Relaxed structures from a DFT study of Si on Ga's site in free-standing monolayer GaSe

They can include metastable forms and reference structures, such as a clean host or a free molecule. Learned potentials proposed many of the starting structures, and made any amorphous part.

A slab (Ga71Se72Si, charge +1), relaxed in HSE06:
144
Lattice="22.6561 0 0 -11.328 19.6207 0 0 0 21" pbc="T T F"
Se 3.793 2.19 8.091
Se 7.559 2.181 8.137
Se 11.328 2.18 8.138
Se 15.097 2.181 8.135
Se 18.863 2.19 8.09
Se -1.89 5.459 8.116
Se 1.89 5.459 8.118
Se 5.668 5.456 8.136
Se 9.442 5.451 8.138
Se 13.215 5.451 8.138
Se 16.988 5.456 8.135
Se -3.777 8.722 8.141
Se 0 8.723 8.136
Se 3.777 8.722 8.141
Se 7.552 8.72 8.138
Se 11.328 8.719 8.138
Se 15.104 8.721 8.137
Se -5.663 11.989 8.141
Se -1.888 11.991 8.14
Se 1.887 11.991 8.14
Se 5.663 11.989 8.141
Se 9.437 11.984 8.135
Se 13.219 11.984 8.135
Se 11.328 15.241 8.091
Se -7.545 15.255 8.118
Se -3.774 15.26 8.137
Se 0 15.26 8.14
Se 3.774 15.259 8.136
Se 7.545 15.255 8.117
Se -5.656 18.528 8.119
Se -1.886 18.531 8.142
Se 1.886 18.531 8.141
Se 5.655 18.528 8.116
Se -0.001 2.172 8.173
Se -9.448 18.535 8.176
Se 9.448 18.535 8.173
Ga 3.808 0.024 9.249
Ga 18.847 0.023 9.247
Ga 1.924 3.286 9.248
Ga 20.731 3.287 9.248
Ga 9.444 16.311 9.247
Ga 13.212 16.311 9.249
Ga -0.001 0.001 9.281
Ga 7.558 0.002 9.288
Ga 11.328 0.004 9.297
Ga 15.099 0.002 9.288
Ga 5.676 3.277 9.279
Ga 9.447 3.275 9.294
Ga 13.21 3.274 9.293
Ga 16.979 3.277 9.278
Ga -3.78 6.544 9.287
Ga 0 6.545 9.278
Ga 3.781 6.544 9.288
Ga 7.559 6.544 9.293
Ga 11.328 6.54 9.294
Ga 15.097 6.544 9.293
Ga -1.888 9.813 9.294
Ga 1.888 9.813 9.294
Ga 5.667 9.809 9.296
Ga 9.44 9.802 9.293
Ga 13.216 9.802 9.293
Ga 16.989 9.809 9.296
Ga -7.551 13.075 9.287
Ga -3.774 13.079 9.294
Ga 0 13.081 9.296
Ga 3.774 13.079 9.294
Ga 7.551 13.075 9.287
Ga 11.328 13.066 9.278
Ga -5.66 16.349 9.279
Ga -1.886 16.35 9.294
Ga 1.886 16.35 9.294
Ga 5.66 16.349 9.278
Si 0.001 0 11.734
Ga 7.551 0.004 11.747
Ga 15.106 0.004 11.747
Ga 3.824 0.056 11.697
Ga 18.834 0.055 11.695
Ga 1.959 3.281 11.696
Ga 5.684 3.282 11.739
Ga 16.972 3.281 11.738
Ga 20.697 3.282 11.696
Ga -0.001 6.536 11.734
Ga 3.779 6.537 11.747
Ga 15.098 6.544 11.75
Ga 18.878 6.537 11.747
Ga 9.44 9.802 11.75
Ga 13.216 9.802 11.749
Ga 7.556 13.08 11.746
Ga 11.328 13.057 11.738
Ga 15.1 13.08 11.747
Ga 9.465 16.283 11.695
Ga 13.191 16.281 11.697
Ga -5.667 16.352 11.735
Ga 5.668 16.353 11.734
Ga 11.328 0.004 11.754
Ga 9.447 3.274 11.75
Ga 13.209 3.274 11.75
Ga 7.559 6.544 11.75
Ga 11.328 6.54 11.752
Ga -1.888 9.81 11.75
Ga 1.888 9.81 11.75
Ga 5.667 9.809 11.753
Ga 16.989 9.808 11.753
Ga -3.776 13.081 11.75
Ga 0 13.08 11.753
Ga 3.777 13.081 11.75
Ga -1.888 16.351 11.751
Ga 1.889 16.351 11.75
Se -0.001 2.082 12.776
Se -9.524 18.579 12.775
Se 9.525 18.579 12.774
Se 3.786 2.186 12.909
Se 7.552 2.182 12.901
Se 11.328 2.181 12.91
Se 15.105 2.181 12.9
Se 18.871 2.185 12.906
Se -1.875 5.42 12.895
Se 1.875 5.42 12.893
Se 5.665 5.45 12.901
Se 16.992 5.449 12.9
Se 9.44 5.45 12.908
Se 13.216 5.45 12.907
Se -3.773 8.712 12.903
Se 0 8.706 12.899
Se 3.773 8.713 12.904
Se 7.553 8.72 12.909
Se 11.328 8.72 12.907
Se 15.103 8.72 12.909
Se -5.67 11.997 12.903
Se -1.89 11.989 12.906
Se 1.89 11.989 12.906
Se 5.67 11.997 12.903
Se 9.441 11.99 12.9
Se 13.215 11.99 12.9
Se 11.328 15.249 12.908
Se -7.571 15.286 12.896
Se -3.788 15.268 12.9
Se 0 15.262 12.906
Se 3.789 15.268 12.899
Se 7.572 15.287 12.893
Se -5.695 18.535 12.895
Se -1.896 18.532 12.904
Se 1.897 18.532 12.904
Se 5.697 18.535 12.894

A slab (Ga71Se72Si, net moment 1 μB), relaxed in HSE06:
144
Lattice="22.6561 0 0 -11.328 19.6207 0 0 0 21" pbc="T T F"
Se -0.002 2.249 8.021
Se 3.797 2.181 8.121
Se 18.857 2.18 8.128
Se -1.9 5.467 8.133
Se 1.899 5.467 8.133
Se 7.563 2.182 8.156
Se 11.328 2.183 8.163
Se 15.093 2.182 8.159
Se 5.673 5.463 8.157
Se 9.444 5.461 8.17
Se 13.212 5.461 8.171
Se 16.982 5.463 8.159
Se -3.783 8.728 8.175
Se 0 8.728 8.158
Se 3.783 8.729 8.175
Se 7.558 8.736 8.183
Se 11.328 8.737 8.187
Se 15.098 8.736 8.183
Se -5.67 11.998 8.19
Se -1.889 11.991 8.178
Se 1.891 11.991 8.178
Se 5.672 12.001 8.192
Se 9.444 12.009 8.203
Se 13.211 12.009 8.202
Se -7.564 15.275 8.201
Se -3.776 15.258 8.179
Se 0.002 15.256 8.176
Se 3.78 15.259 8.182
Se 7.569 15.281 8.208
Se 11.326 15.278 8.197
Se -9.439 18.543 8.182
Se -5.649 18.524 8.158
Se -1.882 18.526 8.165
Se 1.886 18.527 8.167
Se 5.656 18.526 8.166
Se 9.452 18.555 8.197
Ga -1.881 3.265 9.234
Ga 1.878 3.264 9.231
Ga 3.794 0.012 9.291
Ga 7.56 0.001 9.313
Ga 11.329 0.002 9.318
Ga 15.099 0.002 9.317
Ga 18.868 0.014 9.304
Ga 0.018 0.094 9.294
Ga 5.671 3.277 9.295
Ga 9.444 3.276 9.316
Ga 13.212 3.276 9.317
Ga 16.983 3.278 9.299
Ga -3.778 6.54 9.312
Ga 0 6.538 9.289
Ga 3.777 6.54 9.31
Ga 7.556 6.55 9.323
Ga 11.328 6.551 9.329
Ga 15.1 6.55 9.324
Ga -5.665 9.816 9.337
Ga -1.886 9.808 9.324
Ga 1.887 9.809 9.324
Ga 5.666 9.818 9.337
Ga 9.441 9.825 9.345
Ga 13.214 9.824 9.344
Ga -7.552 13.096 9.349
Ga -3.775 13.08 9.336
Ga 0.001 13.077 9.33
Ga 3.776 13.082 9.338
Ga -1.886 16.349 9.326
Ga 1.889 16.35 9.328
Ga -5.662 16.353 9.331
Ga 5.665 16.354 9.337
Ga 7.554 13.099 9.352
Ga 11.328 13.103 9.358
Ga 9.466 16.391 9.364
Ga 13.195 16.382 9.355
Ga 3.833 0.029 11.744
Ga 1.883 3.179 11.686
Ga 20.767 3.184 11.69
Ga 0 6.503 11.743
Si 11.328 19.345 11.713
Ga 7.567 -0.001 11.77
Ga 11.328 0.001 11.774
Ga 15.089 -0.001 11.774
Ga 18.825 0.026 11.757
Ga 5.677 3.278 11.751
Ga 9.443 3.275 11.772
Ga 13.211 3.275 11.773
Ga 16.976 3.279 11.755
Ga 3.762 6.502 11.767
Ga 7.553 6.547 11.779
Ga 11.327 6.549 11.786
Ga 15.102 6.547 11.78
Ga 18.892 6.504 11.768
Ga -5.656 9.8 11.793
Ga -1.882 9.79 11.78
Ga 1.882 9.79 11.78
Ga 5.656 9.8 11.794
Ga 9.44 9.822 11.801
Ga 13.216 9.822 11.801
Ga -7.547 13.09 11.806
Ga -3.771 13.073 11.792
Ga 0 13.069 11.787
Ga 3.771 13.073 11.794
Ga 7.547 13.091 11.809
Ga 11.327 13.104 11.817
Ga -1.885 16.347 11.782
Ga 1.885 16.347 11.784
Ga -9.45 16.367 11.803
Ga -5.656 16.351 11.787
Ga 5.656 16.351 11.793
Ga 9.449 16.376 11.813
Se -0.004 1.923 12.76
Se 3.784 2.192 12.899
Se 7.553 2.183 12.917
Se 11.327 2.183 12.927
Se 15.1 2.184 12.92
Se 18.869 2.195 12.904
Se -1.862 5.361 12.881
Se 1.861 5.358 12.878
Se 5.664 5.444 12.922
Se 16.99 5.446 12.924
Se 9.439 5.452 12.932
Se 13.216 5.453 12.932
Se -3.762 8.686 12.929
Se 0 8.676 12.921
Se 3.762 8.685 12.929
Se 7.55 8.72 12.945
Se 11.328 8.725 12.949
Se 15.105 8.721 12.945
Se -5.656 11.983 12.948
Se -1.884 11.971 12.938
Se 1.884 11.971 12.939
Se 5.656 11.982 12.95
Se -3.769 15.258 12.94
Se 0 15.253 12.937
Se 3.769 15.257 12.944
Se -5.647 18.538 12.931
Se -1.882 18.531 12.931
Se 1.881 18.531 12.933
Se 5.645 18.538 12.938
Se -9.396 18.587 12.926
Se 9.39 18.587 12.95
Se 9.439 12.002 12.96
Se 13.217 12.002 12.958
Se -7.542 15.275 12.954
Se 7.543 15.275 12.959
Se 11.329 15.292 12.979

A slab (Ga71Se72Si, charge -1), relaxed in r2SCAN+rVV10:
144
Lattice="22.5035 0 0 -11.2517 19.4886 0 0 0 21" pbc="T T F"
Se 18.739 2.139 8.098
Se 0.002 2.179 8.075
Se 3.761 2.171 8.13
Se 7.505 2.164 8.121
Se 11.254 2.165 8.104
Se 15.001 2.16 8.102
Se -1.871 5.421 8.102
Se 1.883 5.42 8.084
Se 5.627 5.418 8.12
Se 9.38 5.415 8.108
Se 13.132 5.414 8.105
Se 16.883 5.41 8.106
Se -3.752 8.66 8.11
Se -0.002 8.657 8.116
Se 3.751 8.658 8.115
Se 7.503 8.664 8.105
Se 11.255 8.665 8.106
Se 15.005 8.663 8.109
Se -5.628 11.91 8.111
Se -1.879 11.907 8.106
Se 1.869 11.905 8.109
Se 5.616 11.905 8.101
Se 9.371 11.912 8.103
Se 13.126 11.916 8.107
Se -7.492 15.159 8.103
Se -3.756 15.159 8.116
Se -0.007 15.154 8.109
Se 3.742 15.153 8.113
Se 7.487 15.151 8.114
Se 11.222 15.159 8.098
Se -9.365 18.403 8.08
Se -5.62 18.411 8.088
Se -1.879 18.407 8.115
Se 1.867 18.399 8.1
Se 5.613 18.397 8.113
Se 9.321 18.374 8.105
Ga 20.626 3.233 9.224
Ga 13.112 16.247 9.225
Ga 11.187 19.455 9.238
Ga 3.723 0.013 9.298
Ga 1.872 3.225 9.29
Ga 9.381 3.247 9.268
Ga 13.133 3.244 9.262
Ga 16.884 3.236 9.262
Ga 5.631 3.252 9.284
Ga -3.742 6.49 9.267
Ga 0.023 6.478 9.267
Ga 3.733 6.486 9.274
Ga 7.503 6.501 9.268
Ga 11.256 6.499 9.263
Ga 15.01 6.494 9.264
Ga -5.623 9.746 9.27
Ga -1.876 9.742 9.268
Ga 1.874 9.74 9.27
Ga 5.624 9.746 9.265
Ga 9.376 9.752 9.263
Ga 13.129 9.752 9.265
Ga -7.502 13.004 9.267
Ga -3.752 12.993 9.268
Ga -0.005 12.989 9.267
Ga 3.746 12.988 9.268
Ga 7.489 12.99 9.268
Ga 11.245 13.004 9.263
Ga -1.88 16.241 9.269
Ga 1.87 16.238 9.268
Ga 5.619 16.237 9.285
Ga 9.353 16.227 9.321
Ga -5.63 16.271 9.267
Ga -3.769 19.478 9.275
Ga 0 19.486 9.264
Ga 3.742 19.48 9.267
Ga 7.477 19.475 9.321
Si 1.059 0.614 11.214
Ga 20.615 3.207 11.65
Ga 3.802 0.029 11.717
Ga 9.393 3.249 11.698
Ga 13.141 3.244 11.692
Ga 16.895 3.225 11.693
Ga 1.925 3.262 11.707
Ga 5.656 3.266 11.714
Ga -3.734 6.478 11.698
Ga 0.029 6.475 11.704
Ga 3.74 6.499 11.711
Ga 7.51 6.509 11.698
Ga 11.261 6.502 11.694
Ga 15.015 6.494 11.695
Ga -5.623 9.746 11.701
Ga -1.875 9.741 11.698
Ga 1.873 9.739 11.701
Ga 5.627 9.752 11.695
Ga 9.38 9.758 11.694
Ga 13.131 9.756 11.696
Ga -7.508 13.015 11.699
Ga -3.752 12.992 11.698
Ga -0.006 12.988 11.699
Ga 3.745 12.989 11.7
Ga 7.487 13.004 11.698
Ga 11.241 13.019 11.695
Ga -1.88 16.24 11.701
Ga 1.87 16.237 11.7
Ga 5.626 16.241 11.719
Ga 13.086 16.25 11.651
Ga -5.627 16.273 11.704
Ga -3.75 19.478 11.711
Ga 0.008 19.485 11.694
Ga 3.754 19.471 11.697
Ga 9.35 16.342 11.755
Ga 7.576 19.415 11.754
Se 0.008 2.091 12.76
Se 15.007 2.159 12.848
Se 18.758 2.152 12.847
Se -1.856 5.376 12.836
Se 16.885 5.403 12.849
Se 9.373 11.917 12.85
Se 13.123 11.921 12.85
Se -7.523 15.194 12.837
Se 11.243 15.17 12.849
Se -9.434 18.454 12.759
Se 3.805 2.196 12.893
Se 7.53 2.167 12.861
Se 11.266 2.165 12.854
Se 5.642 5.437 12.861
Se 9.388 5.42 12.853
Se 13.135 5.414 12.85
Se 1.892 5.461 12.918
Se -3.748 8.652 12.855
Se -0.006 8.656 12.852
Se 3.758 8.673 12.856
Se 7.509 8.673 12.854
Se 11.256 8.668 12.851
Se 15.004 8.662 12.854
Se -5.632 11.916 12.856
Se -1.881 11.905 12.859
Se 1.867 11.905 12.858
Se 5.618 11.905 12.858
Se 3.735 15.148 12.858
Se 7.484 15.136 12.864
Se -3.757 15.153 12.852
Se -0.007 15.152 12.857
Se -5.568 18.392 12.925
Se -1.859 18.406 12.856
Se 1.868 18.402 12.858
Se 5.599 18.402 12.864
Se 9.385 18.411 12.883

A slab (Ga71Se72Si, charge -1), relaxed in r2SCAN+rVV10:
144
Lattice="22.5035 0 0 -11.2517 19.4886 0 0 0 21" pbc="T T F"
Se -0.012 2.284 7.68
Se -9.28 18.337 7.688
Se 3.768 2.175 7.787
Se 1.895 5.47 7.824
Se -5.565 18.393 7.823
Se 7.529 2.169 7.85
Se 11.278 2.165 7.904
Se 15.023 2.157 7.936
Se -1.892 5.428 7.878
Se 5.643 5.436 7.851
Se 9.395 5.425 7.889
Se 13.14 5.413 7.921
Se 16.884 5.394 7.932
Se -3.757 8.662 7.913
Se 0 8.683 7.881
Se 3.768 8.698 7.882
Se 7.514 8.686 7.906
Se 11.257 8.676 7.922
Se 15.002 8.663 7.928
Se -5.628 11.904 7.913
Se -1.87 11.912 7.902
Se 1.892 11.929 7.916
Se 9.38 11.935 7.94
Se 13.112 11.929 7.935
Se 5.647 11.952 7.931
Se -7.496 15.137 7.88
Se -3.731 15.146 7.881
Se 0.026 15.161 7.915
Se -1.834 18.402 7.88
Se 1.921 18.402 7.928
Se 18.751 2.089 8.018
Se 3.79 15.18 7.964
Se 11.185 15.199 8.023
Se 9.506 18.484 8.032
Se 7.564 15.234 8.084
Se 5.72 18.422 8.082
Ga 1.855 3.258 8.91
Ga -7.497 19.467 8.91
Ga 7.525 -0.002 9.011
Ga 0.321 0.188 9.005
Ga -1.839 3.24 9.009
Ga 5.628 3.249 8.977
Ga 9.388 3.25 9.036
Ga 0.005 6.5 9.012
Ga 3.76 6.516 9.013
Ga 7.508 6.506 9.037
Ga 1.881 9.752 9.049
Ga -5.618 16.243 9.013
Ga -1.864 16.241 9.048
Ga -9.363 16.276 9.015
Ga 15.033 0.004 9.128
Ga 13.148 3.242 9.08
Ga 16.891 3.231 9.119
Ga -3.745 6.493 9.072
Ga 11.261 6.503 9.068
Ga 15.014 6.491 9.084
Ga -5.623 9.746 9.079
Ga -1.873 9.745 9.058
Ga 5.635 9.773 9.063
Ga 9.381 9.768 9.083
Ga 13.128 9.76 9.085
Ga -7.5 13 9.074
Ga -3.747 12.992 9.058
Ga 0.006 12.995 9.068
Ga 3.764 13.009 9.099
Ga 7.52 13.021 9.131
Ga 11.243 13.017 9.123
Ga 1.897 16.244 9.098
Ga 0.03 19.483 9.06
Ga 5.641 16.25 9.201
Ga 9.416 16.4 9.303
Ga 7.652 19.447 9.3
Ga 3.705 0.003 11.34
Ga 1.846 3.191 11.339
Ga 7.483 -0.002 11.441
Ga 5.618 3.244 11.407
Ga 20.632 3.198 11.443
Ga 0.006 6.475 11.444
Ga 3.737 6.475 11.443
Ga -5.636 16.254 11.445
Ga 13.095 16.266 11.449
Si 11.108 19.378 11.364
Ga 9.372 3.248 11.467
Ga 13.135 3.243 11.512
Ga 16.885 3.221 11.546
Ga 7.498 6.494 11.468
Ga 11.255 6.499 11.498
Ga 15.013 6.491 11.516
Ga 18.763 6.471 11.504
Ga -5.624 9.744 11.51
Ga -1.876 9.734 11.489
Ga 1.868 9.728 11.481
Ga 5.61 9.733 11.493
Ga 9.376 9.757 11.515
Ga 13.127 9.759 11.517
Ga -7.514 13.012 11.506
Ga -3.758 12.994 11.489
Ga -0.011 12.985 11.499
Ga 3.739 12.984 11.532
Ga -1.89 16.242 11.48
Ga 1.863 16.234 11.531
Ga -0.016 19.481 11.491
Ga 7.475 12.977 11.555
Ga 11.232 13.019 11.55
Ga 5.604 16.228 11.629
Ga 3.72 19.476 11.551
Ga 9.316 16.405 11.771
Ga 7.601 19.358 11.768
Se 0.026 2.029 12.493
Se 3.731 2.153 12.519
Se -9.451 18.491 12.501
Se 7.48 2.167 12.596
Se 11.234 2.165 12.643
Se -1.842 5.372 12.618
Se 1.87 5.357 12.566
Se 5.617 5.394 12.597
Se 9.368 5.409 12.635
Se -0.002 8.633 12.629
Se 3.736 8.626 12.631
Se 7.492 8.648 12.645
Se -7.512 15.202 12.622
Se -3.772 15.168 12.629
Se -5.665 18.427 12.568
Se -1.909 18.41 12.63
Se 14.986 2.168 12.702
Se 18.782 2.179 12.69
Se 13.124 5.416 12.664
Se 16.885 5.412 12.679
Se -3.743 8.649 12.656
Se 11.252 8.659 12.665
Se 15.004 8.663 12.669
Se -5.63 11.919 12.657
Se -1.888 11.9 12.65
Se 1.852 11.883 12.658
Se 5.594 11.865 12.689
Se 9.371 11.898 12.705
Se 13.13 11.92 12.681
Se -0.033 15.149 12.657
Se 3.695 15.126 12.726
Se 11.279 15.184 12.694
Se 1.82 18.401 12.687
Se 7.45 15.078 12.757
Se 5.526 18.404 12.756
Se 9.013 18.206 13.32

A slab (Ga71Se72Si, charge -1), relaxed in HSE06:
144
Lattice="22.6561 0 0 -11.328 19.6207 0 0 0 21" pbc="T T F"
Se 18.863 2.149 8.105
Se 0.002 2.198 8.069
Se 3.789 2.187 8.12
Se 7.559 2.18 8.12
Se 11.332 2.18 8.108
Se 15.103 2.173 8.112
Se 16.997 5.445 8.113
Se -1.885 5.46 8.102
Se 1.896 5.451 8.09
Se 5.666 5.456 8.121
Se 9.445 5.452 8.11
Se 13.221 5.45 8.11
Se -3.778 8.719 8.112
Se -0.002 8.714 8.117
Se 3.775 8.716 8.116
Se 7.553 8.723 8.107
Se 11.331 8.724 8.109
Se 15.106 8.722 8.112
Se -5.666 11.99 8.111
Se -1.891 11.988 8.107
Se 1.882 11.986 8.113
Se 5.654 11.987 8.107
Se 9.434 11.993 8.11
Se 13.214 11.997 8.11
Se -7.543 15.259 8.099
Se -3.78 15.261 8.114
Se -0.005 15.257 8.112
Se 3.769 15.256 8.123
Se 7.537 15.256 8.127
Se 11.293 15.262 8.105
Se -9.423 18.526 8.073
Se -5.658 18.537 8.086
Se -1.889 18.532 8.115
Se 1.882 18.524 8.108
Se 5.653 18.52 8.127
Se 9.388 18.501 8.126
Ga 20.765 3.256 9.216
Ga 13.202 16.356 9.215
Ga 11.273 19.591 9.222
Ga 3.748 0.018 9.286
Ga 1.887 3.233 9.285
Ga 5.669 3.273 9.273
Ga 9.446 3.269 9.263
Ga 13.222 3.266 9.262
Ga 16.999 3.258 9.265
Ga -3.767 6.535 9.264
Ga 0.024 6.521 9.262
Ga 3.758 6.53 9.269
Ga 7.554 6.545 9.262
Ga 11.333 6.543 9.26
Ga 15.112 6.539 9.262
Ga -5.662 9.812 9.265
Ga -1.888 9.808 9.262
Ga 1.886 9.805 9.265
Ga 5.661 9.811 9.261
Ga 9.439 9.817 9.26
Ga 13.218 9.819 9.261
Ga -7.553 13.092 9.261
Ga -3.778 13.082 9.26
Ga -0.005 13.077 9.263
Ga 3.77 13.076 9.268
Ga 7.54 13.078 9.27
Ga 11.321 13.093 9.263
Ga 1.882 16.347 9.268
Ga 5.656 16.346 9.293
Ga 9.416 16.335 9.333
Ga -5.668 16.381 9.257
Ga -1.893 16.351 9.263
Ga -3.793 19.61 9.266
Ga 0 19.618 9.262
Ga 3.769 19.611 9.271
Ga 7.526 19.608 9.333
Si 1.08 0.625 11.197
Ga 3.831 0.033 11.727
Ga 17.012 3.246 11.721
Ga 20.756 3.228 11.665
Ga 1.942 3.295 11.725
Ga 5.695 3.289 11.729
Ga 9.457 3.273 11.718
Ga 13.23 3.266 11.717
Ga -3.759 6.522 11.72
Ga 0.027 6.522 11.723
Ga 3.767 6.547 11.73
Ga 11.338 6.546 11.716
Ga 15.117 6.538 11.718
Ga 7.562 6.554 11.717
Ga -5.661 9.812 11.721
Ga -1.889 9.808 11.717
Ga 1.884 9.806 11.721
Ga 5.664 9.818 11.715
Ga 9.443 9.825 11.715
Ga 13.22 9.823 11.717
Ga -7.56 13.105 11.717
Ga -3.778 13.081 11.715
Ga -0.007 13.076 11.72
Ga 3.769 13.076 11.725
Ga 7.536 13.091 11.724
Ga 11.317 13.111 11.719
Ga 1.881 16.347 11.725
Ga -5.666 16.382 11.718
Ga -1.893 16.35 11.719
Ga 13.173 16.362 11.664
Ga -3.773 19.611 11.727
Ga 0.007 19.618 11.716
Ga 3.778 19.602 11.726
Ga 5.662 16.35 11.753
Ga 9.406 16.45 11.792
Ga 7.621 19.542 11.792
Se 0.02 2.097 12.745
Se -9.498 18.592 12.742
Se -1.867 5.411 12.849
Se -7.576 15.299 12.846
Se 3.83 2.211 12.899
Se 7.58 2.183 12.871
Se 11.341 2.181 12.869
Se 15.108 2.174 12.868
Se 18.89 2.168 12.867
Se 17 5.442 12.866
Se 1.906 5.505 12.931
Se 5.68 5.474 12.872
Se 9.451 5.457 12.867
Se 13.224 5.452 12.866
Se -3.774 8.712 12.869
Se -0.008 8.716 12.865
Se 3.783 8.734 12.87
Se 7.559 8.732 12.868
Se 11.333 8.728 12.865
Se 15.105 8.722 12.868
Se -5.671 11.999 12.867
Se -1.895 11.987 12.872
Se 1.877 11.985 12.873
Se 5.654 11.983 12.876
Se 9.437 11.998 12.866
Se 13.212 12.003 12.864
Se 3.755 15.249 12.879
Se 7.529 15.232 12.891
Se -3.784 15.257 12.862
Se -0.011 15.254 12.872
Se 11.323 15.276 12.866
Se -5.606 18.518 12.928
Se -1.874 18.531 12.869
Se 1.877 18.526 12.876
Se 5.628 18.525 12.892
Se 9.433 18.526 12.92

A slab (Ga71Se72Si, charge -2, net moment 1 μB), relaxed in r2SCAN+rVV10:
144
Lattice="22.5035 0 0 -11.2517 19.4886 0 0 0 21" pbc="T T F"
Se -9.256 18.351 7.636
Se 0.016 2.198 7.793
Se 3.766 2.195 7.789
Se 7.53 2.177 7.817
Se 1.882 5.429 7.84
Se 5.642 5.44 7.828
Se -7.49 15.139 7.828
Se -3.727 15.142 7.836
Se -5.565 18.398 7.786
Se -1.837 18.403 7.833
Se 11.281 2.169 7.863
Se 15.028 2.159 7.899
Se -1.876 5.382 7.89
Se 9.394 5.433 7.853
Se 13.141 5.419 7.884
Se 16.888 5.391 7.905
Se -3.749 8.639 7.884
Se -0.002 8.654 7.869
Se 3.754 8.674 7.856
Se 7.511 8.693 7.874
Se 11.254 8.685 7.883
Se 15 8.665 7.888
Se -5.626 11.896 7.87
Se -1.87 11.896 7.866
Se 1.885 11.913 7.888
Se 5.628 11.931 7.9
Se 9.365 11.949 7.91
Se 13.108 11.937 7.897
Se 0.023 15.151 7.87
Se 3.778 15.167 7.93
Se 11.199 15.215 7.945
Se 1.911 18.397 7.878
Se 9.399 18.447 7.894
Se 18.761 2.093 8.021
Se 7.508 15.183 8.009
Se 5.7 18.408 8.066
Ga -11.077 19.471 8.898
Ga -7.486 19.48 8.883
Ga 7.529 0.002 8.97
Ga 1.871 3.244 8.989
Ga 13.155 3.245 9.04
Ga 5.637 3.259 8.962
Ga 9.393 3.258 8.997
Ga 0.003 6.478 9.024
Ga 3.753 6.502 9.002
Ga 7.509 6.519 9.006
Ga 11.263 6.515 9.028
Ga 15.018 6.496 9.048
Ga -5.619 9.737 9.038
Ga -1.873 9.732 9.03
Ga 1.876 9.74 9.027
Ga 5.62 9.763 9.035
Ga 9.38 9.788 9.049
Ga 13.125 9.772 9.045
Ga -7.499 13.008 9.027
Ga -3.747 12.987 9.013
Ga 0.004 12.987 9.031
Ga -5.62 16.237 8.966
Ga -1.86 16.238 9
Ga -9.374 16.289 8.986
Ga 0.031 19.481 9.014
Ga 15.018 -0.001 9.089
Ga -1.835 3.205 9.077
Ga 16.892 3.229 9.1
Ga -3.736 6.47 9.055
Ga 3.759 13.001 9.076
Ga 7.489 13.009 9.136
Ga 11.232 13.053 9.072
Ga 1.894 16.237 9.058
Ga 5.633 16.225 9.2
Ga 9.35 16.342 9.243
Ga 7.633 19.433 9.287
Si 11.204 19.076 11.223
Ga 3.762 0.029 11.315
Ga 7.5 0.007 11.399
Ga 1.809 3.184 11.423
Ga 5.627 3.261 11.391
Ga 9.381 3.258 11.427
Ga 3.731 6.477 11.431
Ga 7.502 6.516 11.436
Ga -3.756 12.99 11.445
Ga -5.613 16.244 11.398
Ga -1.875 16.239 11.43
Ga -9.336 16.268 11.419
Ga -0.012 19.481 11.444
Ga -1.816 3.162 11.509
Ga 13.142 3.248 11.472
Ga 16.889 3.225 11.526
Ga -3.731 6.462 11.488
Ga 0.001 6.462 11.458
Ga 11.257 6.518 11.459
Ga 15.013 6.503 11.48
Ga -5.62 9.739 11.469
Ga -1.878 9.728 11.462
Ga 1.866 9.726 11.459
Ga 5.599 9.743 11.465
Ga 9.375 9.8 11.48
Ga 13.121 9.784 11.476
Ga -7.504 13.014 11.46
Ga -0.012 12.982 11.461
Ga 3.742 12.987 11.513
Ga 11.209 13.092 11.501
Ga 1.873 16.225 11.491
Ga 9.914 16.999 11.533
Ga 3.705 19.47 11.509
Ga 7.443 13.065 11.566
Ga 5.68 16.176 11.632
Ga 7.589 19.357 11.77
Se 3.77 2.163 12.522
Se -5.637 18.423 12.526
Se -9.362 18.489 12.475
Se 0.035 2.033 12.565
Se 7.498 2.172 12.56
Se 11.239 2.169 12.596
Se -1.853 5.38 12.629
Se 1.881 5.372 12.585
Se 5.631 5.411 12.574
Se 9.375 5.42 12.594
Se 13.121 5.425 12.621
Se -3.748 8.649 12.625
Se -0.006 8.638 12.612
Se 3.733 8.625 12.608
Se 7.498 8.667 12.607
Se 11.251 8.677 12.622
Se 14.998 8.678 12.626
Se -5.625 11.912 12.611
Se -1.892 11.899 12.611
Se 1.841 11.881 12.625
Se 13.118 11.951 12.62
Se -0.033 15.148 12.614
Se -7.443 15.18 12.598
Se -3.749 15.166 12.581
Se 11.329 15.248 12.645
Se -1.903 18.409 12.583
Se 1.805 18.397 12.646
Se 14.978 2.169 12.664
Se 18.76 2.186 12.684
Se 16.874 5.423 12.651
Se 5.577 11.848 12.665
Se 9.372 11.934 12.657
Se 3.684 15.129 12.689
Se 7.479 15.101 12.739
Se 5.495 18.399 12.698
Se 8.889 18.187 13.364
